Relaxed structures: amorphous SiO2/HfO2 with an oxide layer of 75% Ag and 25% La

Each slab has the added oxide between SiO2 below and HfO2 above. Learned potentials melted, quenched and relaxed it. DFT then relaxed only its middle, for up to 12 steps.

A slab (Ag6Hf24La2O102Si24), relaxed in r2SCAN:
158
Lattice="10.5 0 0 0 10.5 0 0 0 29" pbc="T T F"
O 4.412 6.795 5.4
O 7.144 5.593 5.501
O 6.762 8.245 5.539
O 9.366 8.758 5.548
O 7.743 0.365 5.733
O 1.712 7.989 5.73
O 1.966 5.513 5.935
Si 6.051 6.814 5.915
O 9.973 4.476 5.982
Si 2.872 6.86 6.12
Si 7.913 9.271 6.128
O 7.751 3.126 6.278
Si 8.308 4.665 6.304
O 5.55 1.588 6.409
Si 0.274 8.526 6.367
Si 7.18 1.645 6.608
Si 0.908 4.649 6.841
O 0.64 10.018 6.859
O 3.124 0.401 6.96
O 1.903 3.441 7.364
Si 4.538 0.977 7.527
O 5.881 6.712 7.526
O 10.245 7.582 7.567
O 8.402 5.485 7.702
O 3.268 7.054 7.698
Si 1.796 0.036 7.83
O 7.734 9.245 7.777
O 4.245 4.676 7.902
O 7.498 1.3 8.186
O 0.429 5.288 8.274
Si 4.544 6.226 8.284
Si 3.195 3.532 8.376
Si 9.655 6.299 8.352
O 5.365 10.351 8.377
O 4.045 2.17 8.485
O 1.057 1.199 8.724
Si 6.973 10.341 8.735
O 2.264 9.379 8.875
O 4.79 6.695 9.79
O 9.466 6.561 9.868
O 2.961 3.956 9.981
Si 0.299 1.095 10.23
O 7.169 9.735 10.2
O 9.358 0.32 10.477
Ag 1.399 6.295 10.507
Si 2.406 9.586 10.495
O 3.667 0.081 10.794
O 0.082 2.617 10.754
O 7.308 6.129 10.879
O 1.22 0.068 11.072
Si 5.754 6.438 11.06
O 2.453 8.155 11.164
Si 8.507 9.601 11.161
Si 3.785 4.013 11.402
O 9.26 8.21 11.415
O 5.146 4.939 11.473
Si 8.835 6.5 11.468
O 9.875 5.107 11.705
O 4.349 2.483 11.772
Si 9.986 3.514 12.023
O 5.674 7.809 11.975
Ag 6.539 2.878 12.113
Si 4.046 0.858 12.155
O 8.561 2.937 12.5
O 2.835 4.702 12.505
O 5.419 0.089 12.566
O 7.725 9.733 12.607
Si 6.178 9.167 12.774
O 8.37 6.578 13.13
O 0.533 3.193 13.22
Ag 1.743 7.873 13.161
O 3.075 0.827 13.408
Si 3.153 4.947 14.132
Ag 8.423 1.683 14.162
O 6.056 8.692 14.314
O 4.699 5.252 14.385
Ag 9.591 7.791 14.362
Si 1.1 2.985 14.71
O 2.183 6.139 14.666
O 2.662 3.505 14.767
La 6.72 6.23 14.87
O 2.8 8.916 15.047
O 1.093 1.39 15.149
Hf 3.01 0.297 15.369
O 8.514 0.256 15.676
O 4.995 0.577 15.732
O 0.265 3.875 15.765
Hf 6.719 9.902 15.837
Ag 5.801 2.618 16.021
O 0.114 8.661 15.987
Hf 1.737 7.508 16.141
O 7.487 7.997 16.392
O 6.711 4.557 16.568
Hf 10.444 0.281 16.662
O 1.935 0.004 17.197
O 1.627 5.862 17.571
O 10.219 1.991 17.652
Hf 0.843 3.943 17.669
O 2.757 8.099 17.672
O 2.414 2.836 17.754
O 6.654 9.912 17.785
Hf 8.24 8.502 18.232
O 9.604 9.96 18.338
Hf 6.059 4.696 18.429
O 4.714 6.056 18.433
O 9.294 6.837 18.508
O 5.018 3.154 18.768
Hf 2.933 6.566 19.113
Hf 2.589 9.716 19.088
O 4.114 0.659 19.215
O 10.089 4.111 19.262
Hf 3.256 2.6 19.485
O 4.224 8.589 19.546
Hf 5.713 9.967 19.568
La 9.519 1.524 19.751
O 2.381 4.555 19.901
O 7.464 4.798 19.902
O 7.159 8.29 19.877
O 7.165 0.905 20.048
O 1.719 1.058 19.966
Hf 9.281 5.69 19.996
O 1.728 8.031 20.004
O 0.345 2.79 21.608
O 5.591 2.792 21.632
O 0.344 6.289 21.608
O 5.59 6.291 21.631
O 0.343 9.79 21.608
O 5.59 9.79 21.632
O 2.873 2.784 21.817
O 8.118 2.793 21.816
O 2.872 6.286 21.815
O 8.117 6.29 21.816
O 2.873 9.786 21.817
O 8.115 9.791 21.818
Hf 1.758 1.035 22.096
Hf 7.003 1.042 22.113
Hf 1.758 4.535 22.093
Hf 7.003 4.541 22.114
Hf 1.758 8.036 22.093
Hf 7.003 8.04 22.113
Hf 4.338 2.784 23.215
Hf 9.595 2.79 23.196
Hf 4.337 6.285 23.213
Hf 9.595 6.289 23.195
Hf 4.338 9.785 23.215
Hf 9.594 9.79 23.196
O 0.386 1.04 23.564
O 3.19 1.035 23.636
O 5.633 1.039 23.588
O 8.447 1.043 23.631
O 0.389 4.537 23.564
O 3.19 4.535 23.631
O 5.634 4.539 23.589
O 8.449 4.542 23.632
O 0.387 8.04 23.562
O 3.19 8.034 23.631
O 5.634 8.037 23.588
O 8.448 8.04 23.63

A slab (Ag6Hf24La2O102Si24), relaxed in r2SCAN:
158
Lattice="10.5 0 0 0 10.5 0 0 0 29" pbc="T T F"
O 4.008 6.889 5.375
O 0.987 2.714 5.513
O 1.86 5.415 5.501
O 1.375 8.033 5.559
O 0.278 0.039 5.705
O 5.607 4.732 5.745
O 6.736 7.254 5.76
O 9.162 8.438 5.913
Si 2.464 6.873 5.971
O 5.872 1.86 6.096
Si 0.933 4.253 6.134
Si 5.41 6.345 6.069
O 9.908 4.815 6.24
Si 0.179 8.973 6.212
Si 1.073 1.298 6.364
O 6.916 9.828 6.358
O 2.594 0.757 6.586
Si 6.163 3.413 6.562
O 7.766 3.491 6.581
Si 7.649 8.38 6.55
Si 6.219 0.589 7.093
Si 8.824 4.387 7.38
O 2.664 7.051 7.591
O 1.383 4.031 7.664
O 5.21 6.527 7.668
O 4.829 0.07 7.789
O 0.377 8.959 7.81
O 0.527 1.597 7.894
Si 3.307 0.58 8.041
O 5.564 3.476 8.063
O 8.032 5.595 8.06
O 7.292 1.156 8.205
O 7.77 8.082 8.161
Si 3.836 6.4 8.518
Si 0.557 3.048 8.643
O 9.531 3.603 8.621
O 3.46 4.846 8.641
O 3.392 2.081 8.663
Si 4.21 3.451 8.927
O 2.446 10.055 9.003
Si 8.094 6.803 9.098
Si 1.053 9.241 9.258
O 9.604 6.99 9.559
Si 7.591 0.954 9.762
O 1.449 7.832 10.008
O 1.204 3.221 10.123
O 4.098 6.693 10.074
O 0.005 9.966 10.28
O 7.189 10.037 10.341
O 4.779 3.875 10.428
O 7.183 6.409 10.368
O 8.123 2.114 10.591
Si 0.204 7.038 10.72
Si 4.282 5.34 11.041
O 0.452 5.525 11.171
Si 1.391 4.234 11.409
O 2.864 4.921 11.679
O 10.202 7.948 11.949
Si 10.306 9.618 11.935
Si 6.813 6.576 11.958
Si 7.218 9.725 12.017
Ag 7.592 3.577 12.056
O 5.305 5.961 12.11
O 7.022 8.131 12.229
O 8.786 10.085 12.381
O 5.98 10.442 12.661
O 1.187 3.488 12.793
O 1.042 10.139 12.751
O 3.384 1.668 13.114
O 7.595 5.706 13.082
La 3.371 9.995 13.424
Ag 9.763 3.395 13.734
Ag 5.911 1.695 14.086
Hf 2.911 3.297 14.084
O 4.671 4.156 14.202
Ag 8.912 7.196 14.194
O 7.559 3.327 14.403
Hf 6.296 4.958 14.909
O 10.49 8.37 14.94
O 6.147 6.992 15.039
O 3.498 7.549 15.239
O 4.489 0.179 15.291
O 1.84 4.527 15.395
O 2.779 2.217 15.814
O 10.08 2.64 15.827
O 2.032 10.273 15.816
Si 4.865 7.233 16.047
La 1.463 6.76 16.119
Hf 0.014 9.993 16.069
O 8.73 0.399 16.217
Si 3.322 0.711 16.243
Hf 8.068 2.47 16.258
Ag 6.944 9.599 16.558
O 6.883 4.272 16.667
O 6.323 1.569 16.844
O 4.837 5.765 16.823
Hf 1.174 3.261 16.905
O 5.165 8.377 17.198
O 0.246 4.966 17.501
O 0.043 8.643 17.489
O 3.732 0.796 17.825
O 0.625 1.169 17.766
O 8.596 2.985 18.144
O 2.498 7.416 18.229
Hf 5.954 5.014 18.443
O 2.386 2.953 18.519
Hf 5.781 1.249 18.665
O 7.757 5.711 18.783
O 7.62 0.455 18.966
Hf 4.173 8.349 19.03
Hf 9.364 1.316 19.108
Hf 9.515 4.826 19.066
Hf 2.077 1.18 19.23
Hf 0.973 8.344 19.169
Ag 7.734 8.441 19.22
O 5.63 3.165 19.36
O 2.549 9.662 19.415
O 5.198 6.631 19.539
O 0.009 6.593 19.646
O 5.271 9.967 19.609
O 10.454 3.007 19.706
O 0.074 10.212 19.698
O 9.156 1.32 21.25
O 9.159 4.822 21.247
O 9.155 8.33 21.247
O 3.905 1.317 21.261
O 3.905 4.816 21.261
O 3.901 8.323 21.262
O 1.188 4.818 21.449
O 6.433 4.821 21.447
O 6.431 8.321 21.448
O 1.187 1.321 21.452
O 6.433 1.318 21.455
O 1.185 8.322 21.454
Hf 0.073 3.069 21.732
Hf 5.32 3.069 21.741
Hf 0.074 6.57 21.73
Hf 5.319 6.57 21.742
Hf 0.071 10.072 21.735
Hf 5.317 10.069 21.744
Hf 2.657 1.317 22.847
Hf 7.911 1.319 22.837
Hf 2.656 4.815 22.845
Hf 7.91 4.821 22.832
Hf 2.655 8.319 22.848
Hf 7.908 8.321 22.833
O 3.953 3.065 23.217
O 9.204 3.071 23.203
O 3.954 6.568 23.217
O 9.206 6.573 23.2
O 3.953 10.069 23.223
O 9.204 10.072 23.21
O 1.509 3.07 23.268
O 6.764 3.073 23.263
O 1.512 6.567 23.263
O 6.765 6.572 23.261
O 1.509 10.071 23.268
O 6.763 10.068 23.266

A slab (Ag6Hf24La2O102Si24), relaxed in r2SCAN:
158
Lattice="10.5 0 0 0 10.5 0 0 0 29" pbc="T T F"
O 7.545 0.778 5.312
O 10.329 0.141 5.428
O 1.851 8.677 5.54
O 4.796 1.503 5.656
O 2.276 0.732 5.806
O 6.737 3.185 5.824
O 2.401 5.958 5.758
Si 8.825 0.057 6.041
O 4.416 7.71 6.041
O 8.548 8.969 6.035
Si 6.364 1.635 6.069
Si 1.202 10.078 6.133
O 6.147 5.694 6.236
Si 2.773 7.508 6.193
O 2.776 3.269 6.316
Si 3.366 1.736 6.423
Si 2.027 4.667 6.726
O 0.393 4.509 6.772
Si 6.69 4.343 6.936
O 9.346 6.672 6.977
Si 5.548 6.995 6.997
Si 8.456 7.984 7.301
O 8.212 4.478 7.479
O 6.854 7.806 7.51
O 8.913 0.657 7.573
Si 9.656 5.201 7.588
O 6.475 1.238 7.651
O 0.888 9.844 7.724
O 2.497 7.604 7.793
O 3.584 1.217 7.938
O 5.593 3.934 8.079
O 2.55 5.073 8.214
O 4.798 6.534 8.358
Si 7.773 1.135 8.635
O 9.142 8.653 8.606
Si 3.217 6.475 8.704
Si 0.05 9.358 9.026
O 10.115 5.268 9.135
Si 3.686 1.173 9.546
O 10.459 2.806 9.71
Si 5.406 3.653 9.67
O 10.378 0.256 9.867
O 4.972 2.099 9.942
O 2.252 1.653 10.092
O 0.712 8.388 10.119
O 2.959 6.841 10.217
O 6.851 3.969 10.295
O 4.125 4.426 10.292
O 4.05 10.258 10.278
Si 10.474 4.289 10.376
Si 0.669 1.544 10.474
Ag 6.961 0.757 10.88
O 1.469 4.502 11.036
O 9.265 4.467 11.437
Si 3.03 4.316 11.523
Si 7.715 4.005 11.728
Si 0.806 8.727 11.739
Si 3.002 7.038 11.81
Si 3.613 9.805 11.804
O 2.003 9.866 11.877
O 0.39 1.681 12.039
O 4.074 8.241 12.078
O 7.622 2.511 12.341
O 3.465 5.635 12.443
O 1.536 7.401 12.36
O 9.965 9.16 12.433
O 3.366 3.111 12.505
O 6.883 5.025 12.661
O 4.299 0.206 12.929
Ag 6.538 7.185 12.881
O 6.808 9.982 13.005
La 9.068 0.648 13.2
Ag 1.423 2.775 13.621
La 5.292 3.695 13.895
Si 5.598 0.074 13.96
O 5.882 1.544 14.528
O 9.811 2.523 14.66
Ag 7.649 8.469 15.053
O 5.254 9.59 15.197
O 1.256 4.343 15.318
Ag 5.057 7.412 15.256
O 8.702 0.008 15.429
O 5.215 5.294 15.376
Si 10.217 3.866 15.517
O 8.976 4.867 15.485
Ag 8.009 1.97 15.813
O 7.027 3.54 17.115
O 10.264 3.463 17.14
O 3.429 0.877 17.171
O 6.948 0.88 17.208
O 3.543 3.659 17.222
O 3.446 6.183 17.163
O 7.075 8.889 17.218
O 0.107 0.859 17.277
O 0.029 6.005 17.34
O 6.989 6.142 17.26
O 0.045 8.871 17.287
O 3.435 8.886 17.253
Hf 5.201 5.022 17.448
Hf 5.142 10.169 17.427
Hf 1.833 4.986 17.465
Hf 8.666 5.037 17.558
Hf 8.866 10.173 17.556
Hf 1.764 10.211 17.689
Hf 3.519 2.303 18.717
Hf 0 2.262 18.79
Hf 6.96 2.311 18.786
Hf 0.019 7.49 18.774
Hf 3.487 7.546 18.771
Hf 6.993 7.565 18.774
O 5.226 1.155 18.918
O 8.742 1.182 18.954
O 1.794 6.411 19.018
O 5.213 6.44 18.962
O 8.735 6.473 19.038
O 1.783 1.169 19.108
O 1.679 3.708 19.089
O 5.259 8.99 19.138
O 5.3 3.704 19.162
O 8.717 3.718 19.2
O 8.749 8.968 19.216
O 1.754 8.948 19.255
O 3.496 2.577 20.883
O 6.998 2.579 20.881
O 10.495 2.578 20.885
O 3.497 7.827 20.878
O 7.007 7.829 20.878
O 10.488 7.829 20.878
O 3.494 5.102 21.075
O 6.995 5.105 21.07
O 10.493 5.103 21.074
O 3.496 10.353 21.073
O 6.998 10.356 21.069
O 10.495 10.356 21.072
Hf 1.742 3.988 21.368
Hf 5.245 3.989 21.364
Hf 8.743 3.986 21.365
Hf 1.743 9.242 21.361
Hf 5.248 9.24 21.359
Hf 8.746 9.237 21.363
Hf 3.496 1.324 22.464
Hf 6.998 1.323 22.463
Hf 10.495 1.322 22.467
Hf 3.495 6.575 22.461
Hf 6.997 6.575 22.46
Hf 10.492 6.576 22.462
O 1.745 2.617 22.84
O 5.247 2.617 22.835
O 8.741 2.615 22.839
O 1.741 7.868 22.829
O 5.248 7.867 22.829
O 8.746 7.866 22.84
O 1.745 0.176 22.888
O 5.247 0.175 22.887
O 8.745 0.172 22.89
O 1.744 5.428 22.89
O 5.245 5.427 22.888
O 8.742 5.423 22.89

A slab (Ag6Hf24La2O102Si24), relaxed in r2SCAN:
158
Lattice="10.5 0 0 0 10.5 0 0 0 29" pbc="T T F"
O 3.939 5.173 5.396
O 6.318 6.711 5.373
O 1.421 1.264 5.627
O 8.316 8.392 5.551
O 9.181 1.003 5.693
O 1.202 4.577 5.691
O 3.978 0.631 5.827
O 0.269 9.429 5.827
O 8.992 4.563 5.889
O 10.44 6.802 5.899
O 5.67 9.144 5.859
O 6.534 1.057 6.052
Si 5.37 5.598 6.064
Si 6.825 8.054 6.134
Si 0.126 0.5 6.21
O 6.305 4.277 6.221
Si 2.709 4.539 6.283
Si 9.786 8.22 6.258
Si 10.389 5.257 6.372
Si 5.329 0.082 6.502
Si 2.78 1.459 6.496
O 3.137 3.019 6.581
Si 7.97 1.132 6.774
Si 7.769 4.099 6.879
O 8.038 2.604 7.409
O 4.993 6.322 7.465
O 2.613 5.385 7.668
O 0.086 0.824 7.823
O 7.034 8.044 7.763
O 9.595 8.329 7.873
O 8.042 10.459 7.886
O 2.591 0.856 7.997
O 10.423 5.112 8.006
O 5.168 0.045 8.125
O 7.86 4.992 8.229
Si 3.793 6.082 8.508
Si 8.206 8.943 8.452
Si 1.27 0.757 8.924
Si 9.235 4.966 9.098
O 3.551 7.499 9.301
Si 4.982 0.77 9.566
O 4.374 2.274 9.583
O 4.198 4.949 9.577
O 1.146 2.077 9.792
O 9.352 3.52 9.805
O 8.061 8.758 10.036
O 1.235 9.988 9.965
O 3.994 10.147 10.177
O 9.298 6.061 10.313
O 6.338 0.803 10.424
Si 4.101 3.621 10.479
Si 4.04 8.551 10.462
O 5.544 8.176 10.934
Ag 10.237 8.167 11.02
O 2.654 3.526 11.226
Si 1.551 2.365 11.335
Si 7.096 8.429 11.345
O 8.582 1.595 11.439
Si 9.217 3.079 11.367
O 2.875 8.633 11.619
Si 1.766 9.913 11.571
O 5.137 3.801 11.671
Si 7.165 0.87 11.842
O 2.176 0.962 11.912
Si 8.816 5.9 11.944
O 0.213 2.963 12.005
O 8.371 4.326 12.025
O 7.626 7.049 12.019
O 7.305 9.757 12.247
Ag 1.727 6.617 12.56
O 0.651 9.377 12.572
O 6.539 1.709 13.037
O 9.968 6.259 12.984
Si 4.703 4.32 13.18
O 3.704 5.574 13.219
O 6.138 4.687 13.85
O 4.159 3.035 14.069
O 1.238 1.773 14.53
Hf 7.036 2.915 14.626
O 8.924 3.312 14.698
Ag 2.266 5.562 14.995
La 0.95 9.833 15.12
Ag 9.969 5.877 15.183
O 3.045 0.224 15.504
Hf 3.008 2.207 15.451
O 9.597 0.679 15.741
Ag 5.133 0.078 15.767
O 6.894 1.257 15.797
Hf 10.41 2.508 15.772
La 5.71 6.225 15.786
O 1.839 7.793 15.768
O 1.744 3.789 16.141
O 6.646 4.091 16.242
O 3.846 5.874 16.986
O 3.953 2.71 17.241
O 9.622 5.374 17.225
O 4.624 8.72 17.192
Hf 8.117 0.657 17.259
O 0.848 1.72 17.525
O 8.897 2.588 17.479
Hf 2.777 7.785 17.546
O 8.814 9.308 17.471
O 7.02 6.336 17.556
Hf 7.78 4.462 17.806
Hf 2.74 4.377 17.9
O 1.339 9.109 18.092
O 1.732 6.222 18.32
O 6.367 0.475 18.464
O 6.573 3.407 18.948
Hf 10.105 9.236 18.942
Hf 5.021 2.286 18.975
Hf 10.319 2.416 19.016
Hf 10.464 5.717 19.025
Hf 5.051 9.473 19.018
O 1.139 3.955 19.101
Ag 5.798 6.307 19.231
O 9.313 0.598 19.411
O 3.917 0.5 19.485
O 3.859 3.901 19.512
O 9.123 4.151 19.521
O 9.437 7.446 19.507
O 3.821 7.844 19.479
O 5.126 2.287 21.162
O 10.376 2.286 21.16
O 5.126 5.792 21.162
O 10.376 5.795 21.158
O 5.127 9.293 21.162
O 10.378 9.293 21.159
O 2.599 2.296 21.355
O 7.848 2.297 21.355
O 2.599 5.795 21.356
O 7.848 5.796 21.354
O 2.599 9.295 21.355
O 7.85 9.294 21.355
Hf 3.715 0.545 21.645
Hf 8.965 0.546 21.643
Hf 3.713 4.046 21.648
Hf 8.962 4.047 21.645
Hf 3.714 7.547 21.645
Hf 8.964 7.545 21.643
Hf 1.128 2.293 22.744
Hf 6.379 2.293 22.746
Hf 1.128 5.794 22.744
Hf 6.379 5.795 22.746
Hf 1.128 9.294 22.744
Hf 6.38 9.294 22.745
O 5.086 0.546 23.117
O 10.335 0.545 23.116
O 5.086 4.045 23.119
O 10.336 4.047 23.114
O 5.086 7.548 23.118
O 10.335 7.547 23.116
O 2.276 0.545 23.168
O 7.527 0.544 23.168
O 2.276 4.045 23.172
O 7.527 4.046 23.172
O 2.276 7.544 23.169
O 7.528 7.543 23.17

A slab (Ag6Hf24La2O102Si24), relaxed in r2SCAN:
158
Lattice="10.5 0 0 0 10.5 0 0 0 29" pbc="T T F"
O 1.486 5.811 5.226
O 1.448 0.438 5.52
O 2.027 2.975 5.482
O 0.643 8.482 5.583
O 9.312 0.175 5.901
O 3.98 1.221 5.898
Si 1.259 4.335 5.94
O 10.128 4.132 5.979
O 6.756 0.891 6.063
Si 1.515 7.2 6.136
O 5.111 9.277 6.144
Si 0.287 9.986 6.142
Si 2.407 1.551 6.216
O 3.102 7.544 6.349
Si 5.26 0.381 6.468
Si 8.188 0.898 6.875
Si 4.492 8.036 7.027
O 8.543 2.497 7.202
Si 9.067 4.085 7.235
O 7.865 5.227 7.156
O 5.612 6.841 7.223
O 1.867 4.511 7.443
O 0.76 6.857 7.542
O 2.063 1.444 7.846
O 0.387 9.993 7.765
Si 6.961 6.324 8.021
O 5.217 0.581 8.069
O 8.077 10.421 8.22
Si 0.943 5.465 8.363
O 10.018 4.666 8.486
O 7.754 7.709 8.454
O 4.125 8.691 8.484
Si 0.948 0.635 8.767
Si 7.78 9.154 9.174
Si 4.861 9.972 9.177
O 6.372 5.507 9.252
O 6.306 9.43 9.814
O 1.268 9.864 9.846
O 0.366 1.672 9.882
O 1.378 5.744 9.907
O 9.041 9.13 10.176
O 4.111 0.197 10.383
Si 5.817 5.722 10.739
Si 0.063 9.199 10.721
O 4.487 6.69 10.816
O 5.537 4.195 11.253
O 0.404 7.756 11.313
Si 1.002 6.243 11.431
Si 0.646 1.382 11.521
O 6.918 6.495 11.616
O 2.996 8.84 11.738
Si 3.401 10.443 11.831
O 2.198 1.054 11.864
O 10.428 10.406 11.854
Si 3.696 7.416 12.046
O 0.056 5.307 12.307
O 2.416 6.396 12.29
O 0.031 2.504 12.438
O 7.854 3.556 12.473
Si 6.23 3.642 12.634
Ag 6.505 0.078 12.996
O 4.237 0.086 13.169
O 5.697 2.273 13.245
Hf 9.505 3.979 13.397
O 4.672 7.538 13.355
Ag 9.12 9.815 13.42
Hf 6.65 6.715 13.57
O 5.839 4.84 13.689
Ag 3.386 5.045 13.86
O 8.113 8.046 13.934
O 8.31 5.488 14.444
Ag 1.209 9.232 14.495
O 8.524 0.545 15.173
La 4.48 1.549 15.17
O 9.677 2.907 15.177
O 0.137 7.188 15.213
Ag 7.114 3.741 15.416
O 2.732 7.223 15.484
O 6.254 7.244 15.545
O 5.776 9.996 15.587
O 0.6 0.568 15.722
O 4.001 3.986 15.729
Hf 8.671 7.153 15.674
Hf 4.428 8.395 15.681
Si 9.744 1.412 15.841
O 3.092 9.985 15.82
O 1.536 4.974 16.052
Si 1.385 6.613 16.103
O 2.179 2.415 16.441
O 6.546 2.016 16.607
Si 2.657 3.924 16.635
Ag 5.332 5.571 16.632
Hf 7.237 0.155 16.706
O 8.33 8.697 17.046
O 9.083 5.774 17.167
Hf 2.105 0.541 17.256
O 9.258 1.367 17.473
O 4.345 7.985 17.573
O 0.95 6.943 17.659
O 4.003 0.968 17.895
O 3.017 4.273 18.216
La 8.089 3.458 18.326
Si 10.193 6.122 18.325
O 6.338 4.938 18.454
O 0.917 10.119 18.487
O 6.68 10.262 18.652
O 0.243 4.726 18.906
Hf 8.081 8.415 19.014
O 1.255 2.108 19.16
O 6.471 7.486 19.407
Hf 5.14 0.837 19.472
Hf 10.206 0.821 19.516
O 6.18 2.574 19.542
O 9.337 6.883 19.464
Hf 4.598 7.789 19.504
Hf 4.965 4.205 19.581
Hf 1.748 3.798 19.798
O 9.11 2.457 20.076
O 3.875 5.972 20.088
O 4.085 9.626 20.088
O 9.027 9.76 20.089
O 3.645 2.696 20.153
O 5.189 0.831 21.723
O 10.436 0.841 21.711
O 5.193 4.334 21.721
O 10.438 4.338 21.715
O 5.193 7.826 21.726
O 10.44 7.835 21.715
O 2.662 0.826 21.907
O 7.909 0.841 21.915
O 2.663 4.326 21.909
O 7.911 4.343 21.92
O 2.667 7.825 21.914
O 7.911 7.838 21.918
Hf 3.779 2.578 22.2
Hf 9.024 2.591 22.2
Hf 3.781 6.074 22.204
Hf 9.026 6.09 22.204
Hf 3.779 9.577 22.205
Hf 9.024 9.59 22.198
Hf 1.189 0.829 23.295
Hf 6.44 0.836 23.308
Hf 1.19 4.327 23.298
Hf 6.44 4.336 23.311
Hf 1.191 7.827 23.299
Hf 6.442 7.834 23.313
O 2.338 2.575 23.722
O 5.146 2.586 23.677
O 7.589 2.587 23.73
O 10.397 2.586 23.671
O 2.335 6.074 23.723
O 5.143 6.078 23.686
O 7.588 6.09 23.736
O 10.394 6.085 23.677
O 2.334 9.576 23.722
O 5.143 9.583 23.684
O 7.586 9.588 23.728
O 10.393 9.59 23.669

A slab (Ag6Hf24La2O102Si24), relaxed in r2SCAN:
158
Lattice="10.5 0 0 0 10.5 0 0 0 29" pbc="T T F"
O 3.78 10.468 5.399
O 1.109 0.936 5.477
O 9.047 0.356 5.688
O 6.567 9.819 5.657
O 8.426 7.992 5.816
Si 2.573 0.771 6.158
Si 8.095 9.594 6.189
Si 10.237 1.318 6.312
O 10.096 2.97 6.322
O 6.473 6.124 6.314
Si 5.128 10.182 6.323
O 3.135 2.263 6.497
O 8.878 5.301 6.561
Si 7.968 6.648 6.671
O 5.051 3.951 6.842
O 5.435 1.147 7.005
O 4.681 8.892 7.208
Si 4.541 2.48 7.293
Si 9.962 4.317 7.285
Si 5.628 5.337 7.465
O 0.673 5.413 7.564
O 2.347 10.496 7.594
O 8.275 9.634 7.802
O 10.433 0.871 7.867
O 2.32 7.533 7.983
O 4.578 6.407 8.073
O 7.896 7.128 8.241
Si 3.906 7.888 8.222
O 10.276 7.886 8.446
Si 0.96 6.769 8.458
Si 1.273 0.52 8.698
Ag 6.968 1.02 8.728
O 9.624 3.639 8.731
O 6.603 4.826 8.664
Si 8.754 8.41 8.754
O 4.354 2.448 8.899
O 1.842 1.88 9.356
O 4.12 8.704 9.574
O 2.783 4.27 9.793
Si 3.129 2.691 9.948
O 1.168 9.969 9.933
O 1.252 6.345 10.016
O 7.757 2.272 10.166
Si 8.924 3.365 10.165
O 8.057 8.852 10.154
Si 6.755 5.122 10.331
O 8.317 4.79 10.628
Si 2.468 5.525 10.756
O 3.849 6.45 10.845
O 6.748 6.714 10.766
Si 4.042 8.033 11.035
O 9.989 2.899 11.292
O 5.745 4.346 11.285
Si 7.042 8.183 11.296
O 3.586 2.275 11.413
Si 1.39 9.523 11.489
O 2.631 8.486 11.677
O 5.456 8.626 11.673
O 10.445 8.978 11.957
Ag 6.748 2.12 12.125
O 2.267 5.015 12.253
Ag 4.543 0.409 12.373
O 8.964 0.694 12.379
O 1.928 0.14 12.52
O 7.867 8.677 12.608
Si 9.612 2.198 12.712
Si 9.199 9.631 12.811
La 4.295 3.833 13.11
O 0.508 2.005 13.433
O 8.763 3.121 13.723
Ag 0.9 5.601 13.684
Si 1.773 1.119 13.788
O 2.977 2.113 14.114
O 5.751 2.102 14.071
O 9.583 9.621 14.345
O 4.348 9.9 14.573
O 10.094 5.936 15.237
O 3.767 6.75 15.241
O 1.567 0.522 15.302
Hf 5.552 0.745 15.474
Hf 9.184 4.134 15.459
O 3.511 4.104 15.577
O 7.415 5.127 15.557
O 0.563 3.367 15.9
Hf 3.563 8.621 15.902
O 1.444 8.368 16.028
O 7.381 0.366 16.083
Hf 10.471 9.784 16.061
Hf 2.269 2.54 16.162
Si 3.553 5.548 16.326
Ag 6.105 3.533 16.472
La 7.381 7.179 16.556
O 4.115 1.418 16.745
O 5.458 8.669 16.703
O 9.457 8.274 16.891
Hf 0.388 6.77 17.01
O 2.159 5.732 17.114
O 8.588 3.061 17.212
O 10.086 0.794 17.289
O 4.841 5.53 17.301
O 9.381 5.471 17.684
O 3.292 8.898 17.879
Hf 7.91 0.87 17.974
O 6.205 1.968 18.179
O 2.207 2.438 18.203
Si 8.72 4.17 18.421
O 6.567 7.159 18.741
O 6.978 9.848 18.673
Hf 4.323 1.877 18.79
Hf 5.345 8.82 18.812
O 0.857 7.387 18.888
O 7.252 4.524 18.968
Hf 0.382 1.553 19.084
Hf 5.535 5.483 19.2
O 1.504 0.001 19.348
Ag 1.734 4.889 19.35
O 9.727 3.495 19.514
Hf 2.142 8.693 19.492
O 4.3 0.062 19.631
O 9.244 0.56 19.616
O 4.315 3.764 19.592
O 4.096 7.215 19.695
O 0.349 1.909 21.268
O 5.602 1.91 21.274
O 0.352 5.405 21.266
O 5.601 5.411 21.274
O 0.351 8.906 21.268
O 5.604 8.906 21.272
O 3.076 1.912 21.47
O 8.322 1.91 21.462
O 3.075 5.413 21.468
O 8.324 5.413 21.461
O 3.074 8.914 21.47
O 8.326 8.91 21.462
Hf 9.439 0.162 21.75
Hf 9.439 3.661 21.748
Hf 9.44 7.161 21.749
Hf 4.19 0.162 21.761
Hf 4.19 3.664 21.759
Hf 4.188 7.164 21.76
Hf 1.603 1.911 22.854
Hf 6.856 1.909 22.856
Hf 1.602 5.409 22.854
Hf 6.858 5.411 22.855
Hf 1.601 8.91 22.855
Hf 6.858 8.908 22.856
O 0.31 0.161 23.223
O 5.564 0.16 23.23
O 0.309 3.662 23.222
O 5.563 3.664 23.231
O 0.309 7.161 23.223
O 5.562 7.166 23.23
O 2.75 0.162 23.285
O 8.005 0.16 23.277
O 2.751 3.661 23.282
O 8.003 3.661 23.274
O 2.748 7.161 23.283
O 8.006 7.159 23.279
